Relaxed point defects in Hf10Ga7 (P-31m)

Each is one defect in a periodic cell, named by the atoms that it adds and removes. Nearby atoms may have rearranged, and its site needn't be the most stable one. Unless it was free, the lattice is the bulk crystal's, which may come from another functional.

One interstitial He atom (Ga7HeHf10), relaxed in r2SCAN with the lattice free:
18
Lattice="-0.019 0 -5.7681 -4.0561 -7.0607 -0.0134 -4.0561 7.0607 -0.0134" pbc="T T T"
Hf -4.061 -2.379 -5.77
Hf -4.061 2.379 -5.77
Ga -8.104 0 -5.748
Hf -5.186 -5.075 -4.352
Ga -3.097 0 -4.382
Hf -5.186 5.075 -4.352
Ga -6.576 -2.67 -4.298
Hf -5.89 0 -4.262
Ga -6.576 2.67 -4.298
Hf -4.034 -2.312 -2.888
Hf -4.034 2.311 -2.888
He -0.61 0 -2.772
Ga -5.573 -4.374 -1.491
Hf -2.191 0 -1.488
Ga -5.573 4.373 -1.491
Hf -6.959 -1.965 -1.445
Ga -5.016 0 -1.405
Hf -6.959 1.964 -1.445
